Relaxed structures from a DFT study of the aqueous cleavage of the Si-N bond of Si(NH2)2F-NH2 (a cluster model of silicon nitride) by acid hydrolysis with H3O⁺; 3 further explicit waters

They can include metastable forms and fragments. Learned potentials proposed many of the starting structures.

The reactants' complex (1 F, 15 H, 3 N, 4 O and 1 Si atoms, charge +1, singlet), relaxed in B3LYP-D4 in a continuum of water:
24
pbc="F F F"
N -0.257 -0.541 1.351
Si -1.74 -0.778 0.338
N -1.899 -2.281 -0.369
F -2.878 -0.66 1.472
N -1.644 0.464 -0.802
O 2.047 -0.608 -0.291
O 2.526 1.948 0.643
O 0.19 2.118 2.052
O 0.617 -0.214 -2.563
H -0.167 0.453 1.701
H -0.237 -1.157 2.174
H -2.28 -3.087 0.122
H -1.419 -2.534 -1.23
H -1.318 1.388 -0.516
H -2.386 0.55 -1.498
H 0.622 -0.717 0.807
H 2.433 1.045 0.256
H 2.733 -1.291 -0.337
H 2.638 2.539 -0.117
H 1.026 2.181 1.522
H -0.43 2.73 1.625
H -0.2 0.008 -2.061
H 0.386 -0.999 -3.084
H 1.636 -0.558 -1.192

The products' complex (1 F, 15 H, 3 N, 4 O and 1 Si atoms, charge +1, singlet), relaxed in B3LYP-D4 in a continuum of water:
24
pbc="F F F"
N -2.058 -0.809 -0.397
Si -0.521 0.222 -1.007
N 0.937 1.205 -1.834
F -1.018 -0.127 -2.53
N 3.102 -0.749 -0.259
O -1.057 1.617 -0.33
O -2.01 1.318 2.191
O -0.151 -0.705 2.528
O 0.464 -0.811 -0.211
H -2.947 -0.42 -0.728
H -2.017 -1.776 -0.734
H 1.528 0.621 -2.435
H 0.585 1.965 -2.426
H 0.122 -0.853 1.594
H 1.497 -0.755 -0.257
H -0.483 -1.564 2.832
H -2.121 -0.861 0.625
H -1.538 1.559 0.536
H 3.497 0.124 0.1
H -2.912 0.987 2.317
H 3.502 -0.891 -1.191
H 3.465 -1.5 0.333
H -1.418 0.562 2.425
H 1.555 1.642 -1.143

An intermediate (1 F, 15 H, 3 N, 4 O and 1 Si atoms, charge +1, singlet), relaxed in B3LYP-D4 in a continuum of water:
24
pbc="F F F"
N -1.646 -0.352 -0.385
Si -0.026 0.163 -1.324
N 1.521 0.665 -2.395
F -0.826 -0.109 -2.733
N -0.052 1.713 -0.574
O 0.847 -1.103 -0.753
O 1.085 1.359 2.054
O -0.921 -0.436 2.495
O 0.081 -2.678 1.302
H -1.935 -1.306 -0.627
H -2.44 0.252 -0.624
H 2.328 0.93 -1.82
H 1.339 1.449 -3.032
H -0.913 2.07 -0.162
H -1.346 -0.34 3.36
H 0.51 -1.702 -0.037
H -1.545 -0.329 0.644
H -0.638 -3.296 1.103
H -0.176 0.218 2.473
H -0.328 -1.976 1.865
H 0.809 1.501 1.114
H 0.485 2.487 -0.963
H 1.955 0.936 2
H 1.831 -0.118 -2.98

An intermediate (1 F, 15 H, 3 N, 4 O and 1 Si atoms, charge +1, singlet), relaxed in B3LYP-D4 in a continuum of water:
24
pbc="F F F"
N -1.029 0.338 2.398
Si -0.783 0.604 0.47
N 1.125 0.344 0.81
F -0.531 2.256 0.812
N -0.384 1.004 -1.397
O -0.843 -1.092 0.157
O 0.958 -2.578 -1.231
O 2.291 -0.287 -1.841
O -2.466 0.797 0.206
H -0.434 0.933 2.984
H -1.996 0.553 2.658
H 1.302 -0.469 1.408
H 1.543 1.154 1.276
H 0.56 0.75 -1.719
H -2.787 1.701 0.322
H 0.262 -2.07 -0.736
H -0.862 -0.632 2.686
H -1.735 -1.406 -0.049
H 3.255 -0.373 -1.876
H 0.489 -3.006 -1.963
H -0.509 2.001 -1.598
H -1.038 0.499 -2.001
H 1.936 -1.203 -1.725
H 1.676 0.18 -0.05

An intermediate (1 F, 15 H, 3 N, 4 O and 1 Si atoms, charge +1, singlet), relaxed in B3LYP-D4 in a continuum of water:
24
pbc="F F F"
N 2.552 -0.41 1.348
Si 1.056 -0.84 0.178
N 1.512 0.405 -0.921
F 1.687 -2.351 0.041
N -0.378 -1.409 -1.004
O -2.344 0.811 -1.07
O -2.638 -0.581 1.251
O -0.34 2.584 -0.552
O 0.059 -0.6 1.458
H 2.519 0.558 1.688
H 3.467 -0.537 0.903
H 2.428 0.845 -0.853
H 1.235 0.351 -1.901
H -1.084 -0.672 -1.176
H -0.886 -2.212 -0.618
H -3.009 1.144 -1.691
H 2.548 -1.006 2.182
H -2.708 -0.011 0.447
H -3.026 -0.059 1.971
H -0.93 -0.628 1.375
H -1.708 1.554 -0.911
H -0.344 2.888 0.369
H -0.03 -1.712 -1.921
H 0.362 1.888 -0.591

An intermediate (1 F, 15 H, 3 N, 4 O and 1 Si atoms, charge +1, singlet), relaxed in B3LYP-D4 in a continuum of water:
24
pbc="F F F"
N -0.892 -1.517 2.064
Si 0.06 -0.662 0.58
N 1.091 -2.003 0.419
F -1.376 -0.686 -0.23
N 0.273 0.787 1.504
O 1.478 -1.325 -2.943
O 0.858 0.157 -0.877
O -1.685 2.639 0.616
O -0.295 2.329 -1.7
H -0.3 -1.698 2.882
H -1.294 -2.42 1.788
H 1.083 -2.802 1.046
H 1.884 -2.024 -0.216
H 1.072 1.373 1.263
H 0.194 0.738 2.519
H 1.652 -0.796 -3.738
H -1.678 -0.946 2.392
H 0.764 -1.931 -3.199
H 0.411 1.005 -1.227
H 1.073 -0.415 -1.681
H -1.046 2.004 1.037
H -1.549 3.481 1.075
H -0.882 2.559 -0.932
H -0.896 2.153 -2.441

An intermediate (1 F, 15 H, 3 N, 4 O and 1 Si atoms, charge +1, singlet), relaxed in B3LYP-D4 in a continuum of water:
24
pbc="F F F"
N 2.021 -1.074 -0.793
Si 0.577 -0.179 -0.805
N -1.014 -0.695 -0.345
F 0.607 1.387 -1.306
N 0.233 -0.67 -2.668
O -0.613 2.367 1.694
O -2.556 1.684 -0.085
O 0.934 0.45 0.899
O 1.212 -1.329 2.799
H 2.318 -1.692 -1.542
H 2.657 -1.09 -0.002
H -1.515 -1.35 -0.943
H -1.153 -0.963 0.629
H 0.987 -0.355 -3.288
H 0.137 -1.681 -2.815
H -1.393 2.246 1.091
H -0.257 3.245 1.486
H -0.627 -0.24 -3.025
H -3.417 1.455 0.295
H -2.102 0.815 -0.251
H 0.358 1.224 1.23
H 1.018 -0.225 1.644
H 0.684 -1.125 3.589
H 0.901 -2.204 2.513

An intermediate (1 F, 15 H, 3 N, 4 O and 1 Si atoms, charge +1, singlet), relaxed in B3LYP-D4 in a continuum of water:
24
pbc="F F F"
N 2.019 -1.087 -0.811
Si 0.576 -0.19 -0.825
N -1.022 -0.709 -0.397
F 0.615 1.383 -1.299
N 0.258 -0.651 -2.702
O -0.636 2.318 1.709
O -2.562 1.666 -0.099
O 0.91 0.409 0.894
O 1.151 -1.408 2.758
H 2.323 -1.696 -1.564
H 2.641 -1.124 -0.009
H -1.519 -1.349 -1.015
H -1.177 -0.996 0.569
H 1.022 -0.328 -3.306
H 0.164 -1.66 -2.865
H -1.411 2.208 1.098
H -0.278 3.2 1.52
H -0.596 -0.216 -3.065
H -3.427 1.429 0.269
H -2.108 0.801 -0.279
H 0.335 1.18 1.231
H 0.987 -0.275 1.632
H 1.425 -1.043 3.615
H 0.313 -1.864 2.939

An intermediate (1 F, 15 H, 3 N, 4 O and 1 Si atoms, charge +1, singlet), relaxed in B3LYP-D4 in a continuum of water:
24
pbc="F F F"
N -0.089 1.364 -1.206
Si 1.321 0.799 -0.324
N 2.468 1.792 0.468
F 2.257 0.712 -1.749
N 0.233 0.774 1.346
O -0.82 -2.207 -0.242
O -1.717 -0.691 -2.042
O 1.392 -0.9 -0.122
O -2.082 -1.341 1.859
H 0.132 1.847 -2.078
H -0.769 1.929 -0.697
H 2.369 2.183 1.399
H 3.285 2.149 -0.018
H -0.604 0.18 1.299
H -0.088 1.708 1.619
H -1.341 -1.952 0.591
H 0.784 0.417 2.133
H -1.256 -1.674 -1.03
H -1.112 0.085 -1.802
H -1.467 -0.955 -2.942
H 0.097 -1.76 -0.144
H 1.996 -1.326 -0.75
H -3.046 -1.288 1.753
H -1.943 -1.844 2.678

An intermediate (1 F, 15 H, 3 N, 4 O and 1 Si atoms, charge +1, singlet), relaxed in B3LYP-D4 in a continuum of water:
24
pbc="F F F"
N -0.245 0.874 0.902
Si -0.778 0.288 -0.705
N -2.589 -0.131 -0.089
F -1.194 -0.527 -2.144
N 1.019 0.46 -1.458
O -0.296 -1.476 -0.093
O 2.421 0.768 1.454
O 1.958 -1.855 1.075
O -1.233 1.831 -1.274
H -0.567 1.826 1.082
H 1.431 0.895 1.267
H -2.632 -0.966 0.503
H -2.975 0.642 0.461
H 1.451 1.341 -1.165
H -1.515 1.853 -2.199
H 0.588 -1.644 0.404
H -0.569 0.307 1.687
H -0.39 -2.17 -0.765
H 1.884 -2.332 1.916
H 2.552 1.058 2.369
H 2.252 -0.932 1.311
H 1.667 -0.286 -1.187
H 0.993 0.467 -2.481
H -3.233 -0.29 -0.87
